Relaxed structures from a DFT study of interstitial N at the Σ5 (310)[001] symmetric tilt grain boundary in CsCl-type IrAl

They can include metastable forms and reference structures, such as a clean host or a free molecule. Learned potentials proposed many of the starting structures, and made any amorphous part.

A periodic cell (Al78Ir78N), relaxed in r2SCAN with the first 24 atoms held:
157
Lattice="8.9808 0 0 0 9.4666 0 0 0 25.6128" pbc="T T T"
Al 1.497 4.186 0
Al 4.49 4.186 0
Al 7.484 4.186 0
Ir 0 9.082 0
Ir 2.994 9.082 0
Ir 5.987 9.082 0
Al 1.497 1.358 1.299
Al 4.49 1.358 1.299
Al 7.484 1.358 1.299
Ir 0 6.044 1.29
Ir 2.994 6.044 1.29
Ir 5.987 6.044 1.29
Al 1.497 7.976 1.957
Al 4.49 7.976 1.957
Al 7.484 7.976 1.957
Al 1.497 7.976 23.656
Al 4.49 7.976 23.656
Al 7.484 7.976 23.656
Al 1.497 1.358 24.313
Al 4.49 1.358 24.313
Al 7.484 1.358 24.313
Ir 0 6.044 24.323
Ir 2.994 6.044 24.323
Ir 5.987 6.044 24.323
Ir 0.001 3.255 2.089
Ir 2.995 3.254 2.09
Ir 5.989 3.255 2.089
Ir 0 0.381 3.077
Ir 2.994 0.382 3.078
Ir 5.987 0.381 3.077
Al 1.498 5.167 3.078
Al 4.49 5.166 3.078
Al 7.484 5.167 3.077
Al 1.499 2.34 3.993
Al 4.49 2.341 3.993
Al 7.485 2.341 3.992
Ir 0 7.073 4.045
Ir 2.994 7.074 4.046
Ir 5.988 7.073 4.045
Ir 0.001 4.218 4.979
Ir 2.994 4.219 4.982
Ir 5.987 4.218 4.98
Al 1.497 8.934 4.98
Al 4.491 8.934 4.98
Al 7.485 8.934 4.978
Ir -0.001 1.377 5.896
Ir 2.994 1.376 5.899
Ir 5.989 1.377 5.896
Al 1.497 6.13 5.905
Al 4.492 6.13 5.905
Al 7.484 6.128 5.906
Al 1.496 3.271 6.873
Al 4.493 3.271 6.873
Al 7.485 3.272 6.873
Ir 2.994 8.025 6.895
Ir 5.991 8.023 6.895
Ir 8.979 8.023 6.895
Al 1.487 0.458 7.828
Al 4.502 0.458 7.828
Al 7.485 0.462 7.825
Ir 0 5.18 7.787
Ir 2.994 5.183 7.792
Ir 5.989 5.18 7.788
Ir 0 2.327 8.739
Ir 2.994 2.325 8.735
Ir 5.989 2.327 8.739
Al 1.503 7.07 8.787
Al 4.486 7.07 8.787
Al 7.485 7.063 8.807
Al 1.512 4.236 9.694
Al 4.477 4.236 9.694
Al 7.484 4.239 9.701
Ir 2.994 9.013 9.722
Ir 6.006 9.002 9.737
Ir 8.963 9.002 9.737
Ir 0.04 6.141 10.641
Ir 5.947 6.14 10.642
Ir 2.994 6.159 10.692
Al 1.506 1.433 10.795
Al 4.484 1.433 10.795
Al 7.486 1.431 10.82
Ir 0.022 3.357 11.482
Ir 2.995 3.367 11.498
Ir 5.967 3.356 11.482
Al 1.487 8.06 11.522
Al 4.503 8.06 11.521
Al 7.484 7.902 11.669
Al 7.485 5.088 12.586
Ir 0.022 0.447 12.747
Ir 2.997 0.403 12.748
Ir 5.972 0.447 12.745
Al 1.517 5.249 12.771
Al 4.475 5.248 12.771
N 7.486 6.699 13.479
Ir 0.007 3.465 14.089
Ir 2.995 3.456 14.092
Ir 5.984 3.465 14.09
Al 1.492 8.172 14.121
Al 4.498 8.172 14.121
Al 7.486 8.404 14.132
Al 1.501 1.515 14.734
Al 4.49 1.514 14.733
Al 7.486 1.564 14.765
Ir 2.995 6.259 14.88
Ir 6.025 6.242 14.998
Ir 8.946 6.243 14.998
Al 1.503 4.335 15.883
Al 4.487 4.334 15.884
Al 7.486 4.281 15.909
Ir 0.009 9.129 15.932
Ir 2.995 9.118 15.906
Ir 5.982 9.129 15.932
Al 1.513 7.156 16.815
Al 4.477 7.156 16.815
Ir 0.009 2.417 16.86
Ir 2.995 2.419 16.853
Ir 5.981 2.417 16.86
Al 7.485 7.188 16.867
Al 1.508 0.551 17.812
Al 4.482 0.551 17.812
Al 7.485 0.555 17.816
Ir 0.019 5.267 17.794
Ir 2.995 5.258 17.808
Ir 5.972 5.267 17.794
Al 1.501 3.341 18.723
Al 4.488 3.341 18.723
Al 7.485 3.347 18.718
Ir 0.007 8.093 18.74
Ir 2.995 8.088 18.73
Ir 5.982 8.093 18.74
Ir 0.002 1.442 19.717
Ir 2.994 1.442 19.719
Ir 5.986 1.442 19.717
Al 1.5 6.186 19.704
Al 4.489 6.186 19.704
Al 7.485 6.186 19.696
Ir 2.994 4.266 20.625
Ir 5.989 4.272 20.607
Ir 8.98 4.272 20.607
Al 1.5 8.982 20.642
Al 4.488 8.982 20.642
Al 7.484 8.982 20.639
Al 1.497 2.381 21.621
Al 4.491 2.381 21.621
Al 7.485 2.382 21.617
Ir 0 7.108 21.572
Ir 2.994 7.107 21.572
Ir 5.988 7.108 21.572
Ir 0 0.407 22.533
Ir 2.994 0.406 22.534
Ir 5.987 0.407 22.534
Al 1.497 5.19 22.528
Al 4.491 5.19 22.527
Al 7.484 5.191 22.525
Ir 0 3.27 23.514
Ir 2.994 3.266 23.526
Ir 5.989 3.269 23.514

A periodic cell (Al78Ir78N), relaxed in r2SCAN with the first 24 atoms held:
157
Lattice="8.9808 0 0 0 9.4666 0 0 0 25.6128" pbc="T T T"
Al 1.497 4.186 0
Al 4.49 4.186 0
Al 7.484 4.186 0
Ir 0 9.082 0
Ir 2.994 9.082 0
Ir 5.987 9.082 0
Al 1.497 1.358 1.299
Al 4.49 1.358 1.299
Al 7.484 1.358 1.299
Ir 0 6.044 1.29
Ir 2.994 6.044 1.29
Ir 5.987 6.044 1.29
Al 1.497 7.976 1.957
Al 4.49 7.976 1.957
Al 7.484 7.976 1.957
Al 1.497 7.976 23.656
Al 4.49 7.976 23.656
Al 7.484 7.976 23.656
Al 1.497 1.358 24.313
Al 4.49 1.358 24.313
Al 7.484 1.358 24.313
Ir 0 6.044 24.323
Ir 2.994 6.044 24.323
Ir 5.987 6.044 24.323
Ir 0.003 3.263 2.101
Ir 2.994 3.261 2.093
Ir 5.991 3.261 2.093
Ir 0.001 0.395 3.083
Ir 2.994 0.394 3.082
Ir 5.988 0.393 3.081
Al 1.497 5.179 3.086
Al 4.491 5.178 3.084
Al 7.484 5.179 3.086
Al 1.498 2.36 3.999
Al 4.491 2.359 3.995
Al 7.485 2.361 3.998
Ir 2.993 7.09 4.048
Ir 5.988 7.09 4.048
Ir 0 7.09 4.051
Ir 0 4.25 5.011
Ir 2.993 4.242 4.992
Ir 5.988 4.241 4.989
Al 1.497 8.957 4.984
Al 4.49 8.956 4.983
Al 7.484 8.956 4.984
Ir 0 1.409 5.904
Ir 2.994 1.407 5.902
Ir 5.989 1.407 5.901
Al 1.497 6.16 5.92
Al 4.49 6.157 5.912
Al 7.485 6.158 5.92
Al 1.497 3.306 6.892
Al 4.492 3.304 6.884
Al 7.485 3.308 6.892
Ir 0.001 8.057 6.904
Ir 2.992 8.054 6.9
Ir 5.988 8.055 6.898
Al 1.494 0.504 7.825
Al 4.497 0.504 7.817
Al 7.487 0.507 7.823
Ir 0.005 5.232 7.843
Ir 2.992 5.221 7.809
Ir 5.988 5.215 7.794
Ir 2.996 2.369 8.749
Ir 0.001 2.373 8.756
Ir 5.988 2.369 8.752
Al 1.498 7.107 8.825
Al 4.476 7.101 8.798
Al 7.476 7.115 8.806
Al 1.51 4.287 9.729
Al 4.476 4.283 9.704
Al 7.472 4.275 9.725
Ir 3.004 9.066 9.713
Ir 5.997 9.06 9.723
Ir 8.974 9.063 9.738
Ir 5.941 6.185 10.638
Ir 2.974 6.209 10.745
Ir 8.959 6.202 10.688
Al 1.508 1.489 10.833
Al 4.499 1.457 10.829
Al 7.497 1.479 10.851
Ir 0.008 3.423 11.503
Ir 3.015 3.395 11.508
Ir 5.964 3.392 11.499
Al 4.509 8.105 11.509
Al 1.53 8.16 11.509
Al 7.479 8.092 11.561
Ir 3.042 0.425 12.806
Ir 6.021 0.406 12.806
Ir 0.066 0.515 12.807
Al 7.361 5.075 12.803
Al 1.577 5.173 12.807
Al 4.5 5.282 12.807
N 8.193 6.724 12.807
Ir 0.01 3.428 14.111
Ir 3.017 3.4 14.107
Ir 5.966 3.399 14.116
Al 4.511 8.109 14.106
Al 7.482 8.095 14.053
Al 1.532 8.163 14.107
Al 1.509 1.493 14.778
Al 4.5 1.462 14.781
Al 7.498 1.483 14.76
Ir 2.979 6.214 14.869
Ir 8.963 6.208 14.926
Ir 5.944 6.191 14.978
Al 1.512 4.292 15.886
Al 4.477 4.288 15.911
Al 7.475 4.281 15.89
Ir 3.006 9.071 15.901
Ir 5.999 9.065 15.891
Ir 8.976 9.069 15.876
Al 1.5 7.11 16.789
Al 4.478 7.105 16.816
Al 7.478 7.118 16.808
Ir 0.003 2.377 16.858
Ir 2.997 2.373 16.864
Ir 5.989 2.373 16.861
Al 1.494 0.507 17.789
Al 4.499 0.507 17.797
Al 7.488 0.51 17.791
Ir 0.007 5.236 17.771
Ir 2.993 5.224 17.805
Ir 5.99 5.218 17.821
Al 1.498 3.309 18.721
Al 4.493 3.307 18.729
Al 7.486 3.311 18.722
Ir 0.002 8.059 18.71
Ir 2.992 8.058 18.713
Ir 5.989 8.058 18.715
Ir 0.001 1.412 19.709
Ir 2.994 1.409 19.711
Ir 5.99 1.409 19.712
Al 1.498 6.161 19.693
Al 4.49 6.159 19.701
Al 7.485 6.16 19.694
Ir 2.993 4.244 20.621
Ir 5.988 4.242 20.625
Ir 0 4.251 20.602
Al 1.498 8.959 20.629
Al 4.49 8.958 20.629
Al 7.484 8.958 20.629
Al 1.498 2.362 21.614
Al 4.49 2.361 21.617
Al 7.485 2.362 21.615
Ir 0 7.091 21.562
Ir 2.993 7.091 21.564
Ir 5.988 7.091 21.565
Ir 0 0.394 22.529
Ir 2.993 0.394 22.53
Ir 5.987 0.393 22.531
Al 1.497 5.18 22.526
Al 4.49 5.179 22.529
Al 7.484 5.18 22.527
Ir 0 3.263 23.512
Ir 2.992 3.261 23.52
Ir 5.989 3.261 23.52

A periodic cell (Al78Ir78N), relaxed in r2SCAN with the first 24 atoms held:
157
Lattice="8.9808 0 0 0 9.4666 0 0 0 25.6128" pbc="T T T"
Al 1.497 4.186 0
Al 4.49 4.186 0
Al 7.484 4.186 0
Ir 0 9.082 0
Ir 2.994 9.082 0
Ir 5.987 9.082 0
Al 1.497 1.358 1.299
Al 4.49 1.358 1.299
Al 7.484 1.358 1.299
Ir 0 6.044 1.29
Ir 2.994 6.044 1.29
Ir 5.987 6.044 1.29
Al 1.497 7.976 1.957
Al 4.49 7.976 1.957
Al 7.484 7.976 1.957
Al 1.497 7.976 23.656
Al 4.49 7.976 23.656
Al 7.484 7.976 23.656
Al 1.497 1.358 24.313
Al 4.49 1.358 24.313
Al 7.484 1.358 24.313
Ir 0 6.044 24.323
Ir 2.994 6.044 24.323
Ir 5.987 6.044 24.323
Ir 0.001 3.263 2.101
Ir 2.994 3.262 2.094
Ir 5.99 3.262 2.094
Ir 0 0.396 3.084
Ir 2.994 0.394 3.083
Ir 5.988 0.394 3.082
Al 1.496 5.18 3.087
Al 4.491 5.179 3.085
Al 7.485 5.18 3.087
Al 1.498 2.362 3.999
Al 4.491 2.36 3.996
Al 7.484 2.361 3.999
Ir 0 7.09 4.049
Ir 2.994 7.09 4.051
Ir 5.987 7.09 4.05
Ir 2.994 4.244 4.994
Ir 5.988 4.244 4.995
Ir 0 4.251 5.013
Al 1.498 8.955 4.985
Al 4.491 8.956 4.986
Al 7.484 8.955 4.985
Ir 0.001 1.411 5.902
Ir 2.994 1.408 5.903
Ir 5.987 1.408 5.902
Al 1.498 6.16 5.922
Al 4.491 6.159 5.917
Al 7.484 6.16 5.922
Al 1.5 3.309 6.892
Al 4.491 3.306 6.886
Al 7.482 3.31 6.892
Ir 0.001 8.053 6.893
Ir 2.997 8.054 6.906
Ir 5.986 8.054 6.905
Al 1.498 0.505 7.816
Al 4.491 0.503 7.824
Al 7.484 0.505 7.816
Ir 0.001 5.231 7.846
Ir 2.997 5.221 7.814
Ir 5.985 5.221 7.815
Ir 0.001 2.373 8.748
Ir 2.997 2.372 8.753
Ir 5.985 2.372 8.753
Al 1.506 7.109 8.816
Al 4.491 7.098 8.825
Al 7.476 7.109 8.816
Al 1.508 4.286 9.731
Al 4.491 4.297 9.725
Al 7.474 4.285 9.731
Ir 0.001 9.046 9.706
Ir 2.991 9.062 9.727
Ir 5.991 9.061 9.725
Ir -0.001 6.196 10.703
Ir 2.976 6.207 10.742
Ir 6.003 6.207 10.743
Al 1.494 1.488 10.805
Al 4.492 1.461 10.83
Al 7.489 1.488 10.806
Ir 0.001 3.422 11.498
Ir 3.013 3.392 11.51
Ir 5.968 3.392 11.51
Al 4.492 8.119 11.514
Al 1.471 8.152 11.541
Al 7.511 8.153 11.541
Ir 2.969 0.423 12.808
Ir 6.02 0.426 12.807
Ir 0.004 0.824 12.808
Al 1.561 5.147 12.807
Al 7.424 5.146 12.806
Al 4.493 5.277 12.807
N -0.001 7.332 12.809
Ir 0.002 3.424 14.115
Ir 3.015 3.396 14.104
Ir 5.97 3.396 14.105
Al 4.494 8.123 14.102
Al 1.472 8.155 14.075
Al 7.512 8.156 14.075
Al 1.495 1.491 14.808
Al 4.493 1.464 14.782
Al 7.49 1.491 14.808
Ir 0.001 6.2 14.909
Ir 2.98 6.212 14.872
Ir 6.005 6.211 14.873
Al 1.51 4.289 15.883
Al 4.492 4.3 15.889
Al 7.476 4.289 15.883
Ir 0.002 9.05 15.909
Ir 2.993 9.066 15.888
Ir 5.992 9.065 15.889
Al 1.507 7.112 16.797
Al 4.492 7.1 16.789
Al 7.478 7.112 16.797
Ir 0.002 2.377 16.866
Ir 2.998 2.376 16.861
Ir 5.986 2.375 16.861
Al 1.499 0.508 17.798
Al 4.492 0.506 17.79
Al 7.485 0.508 17.798
Ir 0.002 5.233 17.767
Ir 2.998 5.224 17.799
Ir 5.986 5.224 17.8
Al 1.501 3.312 18.721
Al 4.492 3.308 18.727
Al 7.483 3.312 18.722
Ir 0.001 8.054 18.721
Ir 2.997 8.056 18.707
Ir 5.986 8.056 18.708
Ir 0.001 1.413 19.711
Ir 2.995 1.409 19.71
Ir 5.988 1.409 19.711
Al 1.498 6.161 19.691
Al 4.491 6.16 19.697
Al 7.485 6.161 19.691
Ir 2.994 4.245 20.618
Ir 5.988 4.244 20.619
Ir 0 4.253 20.599
Al 1.498 8.957 20.628
Al 4.491 8.957 20.627
Al 7.484 8.957 20.628
Al 1.498 2.363 21.614
Al 4.491 2.361 21.617
Al 7.485 2.363 21.614
Ir 0 7.091 21.564
Ir 2.994 7.09 21.562
Ir 5.987 7.09 21.562
Ir 0 0.395 22.529
Ir 2.993 0.393 22.529
Ir 5.987 0.393 22.529
Al 1.497 5.18 22.526
Al 4.491 5.18 22.528
Al 7.485 5.181 22.526
Ir 0 3.263 23.511
Ir 2.993 3.261 23.518
Ir 5.989 3.261 23.519

A periodic cell (Al78Ir78N), relaxed in r2SCAN with the first 24 atoms held:
157
Lattice="8.9808 0 0 0 9.4666 0 0 0 25.6128" pbc="T T T"
Al 1.497 4.186 0
Al 4.49 4.186 0
Al 7.484 4.186 0
Ir 0 9.082 0
Ir 2.994 9.082 0
Ir 5.987 9.082 0
Al 1.497 1.358 1.299
Al 4.49 1.358 1.299
Al 7.484 1.358 1.299
Ir 0 6.044 1.29
Ir 2.994 6.044 1.29
Ir 5.987 6.044 1.29
Al 1.497 7.976 1.957
Al 4.49 7.976 1.957
Al 7.484 7.976 1.957
Al 1.497 7.976 23.656
Al 4.49 7.976 23.656
Al 7.484 7.976 23.656
Al 1.497 1.358 24.313
Al 4.49 1.358 24.313
Al 7.484 1.358 24.313
Ir 0 6.044 24.323
Ir 2.994 6.044 24.323
Ir 5.987 6.044 24.323
Ir 0 3.262 2.088
Ir 2.995 3.262 2.087
Ir 5.987 3.262 2.087
Ir 0 0.396 3.075
Ir 2.995 0.393 3.076
Ir 5.987 0.393 3.076
Al 1.496 5.179 3.081
Al 4.491 5.179 3.081
Al 7.485 5.179 3.081
Al 1.498 2.362 3.989
Al 4.491 2.362 3.989
Al 7.483 2.362 3.989
Ir 0 7.089 4.028
Ir 2.996 7.09 4.043
Ir 5.985 7.09 4.043
Ir 0.001 4.243 4.981
Ir 2.996 4.244 4.986
Ir 5.986 4.244 4.986
Al 1.498 8.954 4.975
Al 4.491 8.955 4.982
Al 7.483 8.954 4.974
Ir 0 1.414 5.883
Ir 2.997 1.411 5.891
Ir 5.985 1.411 5.891
Al 1.498 6.16 5.905
Al 4.491 6.16 5.913
Al 7.484 6.16 5.905
Ir 0.001 8.045 6.849
Al 1.502 3.313 6.878
Al 4.491 3.311 6.884
Al 7.481 3.313 6.878
Ir 2.998 8.055 6.897
Ir 5.984 8.055 6.897
Al 1.507 0.511 7.79
Al 4.491 0.505 7.825
Al 7.476 0.512 7.79
Ir 0.001 5.222 7.778
Ir 2.998 5.226 7.807
Ir 5.984 5.226 7.807
Ir 0.001 2.386 8.724
Ir 2.997 2.38 8.747
Ir 5.986 2.38 8.747
Al 1.494 7.107 8.798
Al 4.491 7.103 8.829
Al 7.488 7.107 8.798
Ir 0.001 9.067 9.611
Al 1.505 4.291 9.716
Al 4.492 4.311 9.736
Al 7.478 4.292 9.716
Ir 2.985 9.065 9.72
Ir 5.998 9.065 9.719
Ir 0.002 6.152 10.639
Ir 2.978 6.222 10.744
Ir 6.005 6.223 10.745
Al 1.487 1.492 10.784
Al 4.492 1.482 10.831
Al 7.497 1.493 10.784
Ir 0.001 3.421 11.503
Ir 3 3.412 11.515
Ir 5.983 3.412 11.515
Al 1.421 8.157 11.504
Al 4.492 8.154 11.517
Al 7.563 8.158 11.504
Ir 2.961 0.494 12.81
Ir 6.025 0.495 12.809
Ir 0.004 0.91 12.817
Al 1.484 5.229 12.808
Al 7.5 5.228 12.808
Al 4.492 5.283 12.806
N 0.001 8.248 12.804
Ir 0.001 3.426 14.114
Ir 3.001 3.417 14.1
Ir 5.983 3.417 14.1
Al 1.421 8.159 14.107
Al 4.493 8.157 14.098
Al 7.563 8.16 14.107
Al 1.491 1.499 14.834
Al 4.492 1.486 14.783
Al 7.494 1.499 14.834
Ir 2.979 6.228 14.87
Ir 6.006 6.228 14.87
Ir 0.001 6.157 14.975
Al 1.505 4.297 15.899
Al 4.492 4.316 15.88
Al 7.478 4.297 15.9
Ir 2.985 9.069 15.894
Ir 5.998 9.069 15.895
Ir 0.001 9.074 15.998
Al 1.494 7.11 16.814
Al 4.491 7.106 16.784
Al 7.489 7.11 16.815
Ir 0.001 2.391 16.891
Ir 2.998 2.385 16.868
Ir 5.985 2.385 16.868
Al 1.507 0.515 17.823
Al 4.491 0.508 17.789
Al 7.476 0.515 17.823
Ir 0.002 5.226 17.837
Ir 2.998 5.23 17.807
Ir 5.985 5.23 17.807
Al 1.502 3.317 18.737
Al 4.491 3.315 18.731
Al 7.481 3.317 18.737
Ir 2.998 8.058 18.715
Ir 5.984 8.058 18.716
Ir 0.001 8.049 18.762
Ir 0.001 1.415 19.731
Ir 2.997 1.413 19.722
Ir 5.985 1.413 19.722
Al 1.498 6.162 19.708
Al 4.491 6.162 19.701
Al 7.484 6.162 19.708
Ir 0 4.245 20.633
Ir 2.995 4.246 20.628
Ir 5.986 4.246 20.628
Al 1.498 8.956 20.638
Al 4.491 8.957 20.63
Al 7.483 8.956 20.638
Al 1.498 2.364 21.624
Al 4.491 2.364 21.625
Al 7.484 2.364 21.625
Ir 0 7.091 21.584
Ir 2.996 7.092 21.569
Ir 5.985 7.092 21.569
Ir 0 0.395 22.538
Ir 2.994 0.393 22.535
Ir 5.986 0.393 22.536
Al 1.496 5.179 22.532
Al 4.491 5.179 22.532
Al 7.485 5.179 22.532
Ir 0.001 3.261 23.525
Ir 2.995 3.261 23.526
Ir 5.987 3.261 23.526

A periodic cell (Al78Ir78N), relaxed in r2SCAN with the first 24 atoms held:
157
Lattice="8.9808 0 0 0 9.4666 0 0 0 25.6128" pbc="T T T"
Al 1.497 4.186 0
Al 4.49 4.186 0
Al 7.484 4.186 0
Ir 0 9.082 0
Ir 2.994 9.082 0
Ir 5.987 9.082 0
Al 1.497 1.358 1.299
Al 4.49 1.358 1.299
Al 7.484 1.358 1.299
Ir 0 6.044 1.29
Ir 2.994 6.044 1.29
Ir 5.987 6.044 1.29
Al 1.497 7.976 1.957
Al 4.49 7.976 1.957
Al 7.484 7.976 1.957
Al 1.497 7.976 23.656
Al 4.49 7.976 23.656
Al 7.484 7.976 23.656
Al 1.497 1.358 24.313
Al 4.49 1.358 24.313
Al 7.484 1.358 24.313
Ir 0 6.044 24.323
Ir 2.994 6.044 24.323
Ir 5.987 6.044 24.323
Ir 0.002 3.262 2.087
Ir 2.996 3.26 2.088
Ir 5.989 3.26 2.088
Ir 0.001 0.394 3.077
Ir 2.994 0.393 3.076
Ir 5.988 0.393 3.076
Al 1.498 5.177 3.079
Al 4.491 5.178 3.08
Al 7.484 5.177 3.079
Al 1.498 2.36 3.99
Al 4.491 2.359 3.991
Al 7.485 2.36 3.99
Ir 0 7.091 4.041
Ir 2.993 7.09 4.042
Ir 5.987 7.09 4.042
Ir 0 4.24 4.977
Ir 2.995 4.241 4.985
Ir 5.986 4.241 4.985
Al 1.498 8.957 4.974
Al 4.491 8.957 4.974
Al 7.484 8.958 4.974
Ir 0.001 1.409 5.892
Ir 2.994 1.407 5.893
Ir 5.988 1.407 5.893
Al 1.497 6.156 5.902
Al 4.491 6.159 5.901
Al 7.484 6.156 5.902
Al 1.497 3.3 6.878
Al 4.491 3.301 6.881
Al 7.484 3.301 6.878
Ir 0.001 8.059 6.885
Ir 2.994 8.058 6.886
Ir 5.988 8.058 6.886
Al 1.495 0.506 7.814
Al 4.491 0.505 7.812
Al 7.487 0.506 7.814
Ir 0 5.208 7.772
Ir 2.999 5.223 7.793
Ir 5.982 5.224 7.793
Ir 0.001 2.363 8.739
Ir 2.996 2.368 8.745
Ir 5.986 2.368 8.745
Al 1.496 7.109 8.776
Al 4.491 7.115 8.783
Al 7.485 7.109 8.776
Al 1.518 4.287 9.679
Al 4.491 4.275 9.71
Al 7.464 4.287 9.679
Ir 0.001 9.071 9.719
Ir 2.993 9.068 9.712
Ir 5.989 9.069 9.711
Ir 8.98 6.223 10.579
Ir 3.001 6.204 10.687
Ir 5.979 6.204 10.688
Al 4.491 1.484 10.845
Al 1.475 1.468 10.867
Al 7.508 1.468 10.867
Ir 0.001 3.402 11.407
Ir 2.982 3.411 11.498
Ir 5.999 3.41 11.498
Al 1.51 8.084 11.497
Al 4.492 8.118 11.502
Al 7.471 8.085 11.497
Ir 0.002 0.227 12.807
Ir 2.998 0.411 12.807
Ir 5.989 0.413 12.808
N 0.001 4.964 12.812
Al 4.492 5.207 12.808
Al 1.79 5.377 12.806
Al 7.192 5.376 12.805
Ir 2.984 3.413 14.116
Ir 6 3.413 14.117
Al 1.512 8.085 14.117
Al 4.492 8.118 14.113
Al 7.473 8.086 14.118
Ir 0.001 3.401 14.21
Al 1.476 1.468 14.746
Al 7.508 1.468 14.746
Al 4.492 1.485 14.768
Ir 3.003 6.206 14.927
Ir 5.982 6.206 14.926
Ir 0.002 6.224 15.033
Al 1.519 4.287 15.936
Al 4.492 4.277 15.905
Al 7.465 4.287 15.936
Ir 0.002 9.072 15.896
Ir 2.994 9.071 15.903
Ir 5.99 9.07 15.903
Al 1.498 7.109 16.837
Al 4.492 7.115 16.83
Al 7.486 7.109 16.837
Ir 0.001 2.363 16.875
Ir 2.997 2.369 16.868
Ir 5.986 2.369 16.869
Al 1.496 0.507 17.8
Al 4.492 0.506 17.802
Al 7.488 0.507 17.8
Ir 0.001 5.208 17.841
Ir 3 5.224 17.821
Ir 5.983 5.224 17.821
Al 1.498 3.301 18.736
Al 4.491 3.302 18.733
Al 7.485 3.301 18.736
Ir 0.001 8.059 18.729
Ir 2.994 8.058 18.727
Ir 5.988 8.058 18.727
Ir 0.001 1.408 19.722
Ir 2.995 1.406 19.72
Ir 5.988 1.406 19.72
Al 1.498 6.156 19.711
Al 4.491 6.158 19.712
Al 7.484 6.156 19.711
Ir 0 4.239 20.635
Ir 2.994 4.24 20.628
Ir 5.987 4.24 20.628
Al 1.497 8.957 20.639
Al 4.491 8.957 20.638
Al 7.484 8.957 20.639
Al 1.498 2.36 21.623
Al 4.49 2.359 21.622
Al 7.484 2.36 21.623
Ir 0 7.09 21.572
Ir 2.993 7.09 21.571
Ir 5.987 7.089 21.571
Ir 0 0.393 22.536
Ir 2.994 0.392 22.536
Ir 5.987 0.392 22.536
Al 1.497 5.177 22.534
Al 4.49 5.177 22.533
Al 7.483 5.177 22.534
Ir -0.001 3.261 23.525
Ir 2.993 3.26 23.525
Ir 5.986 3.26 23.524
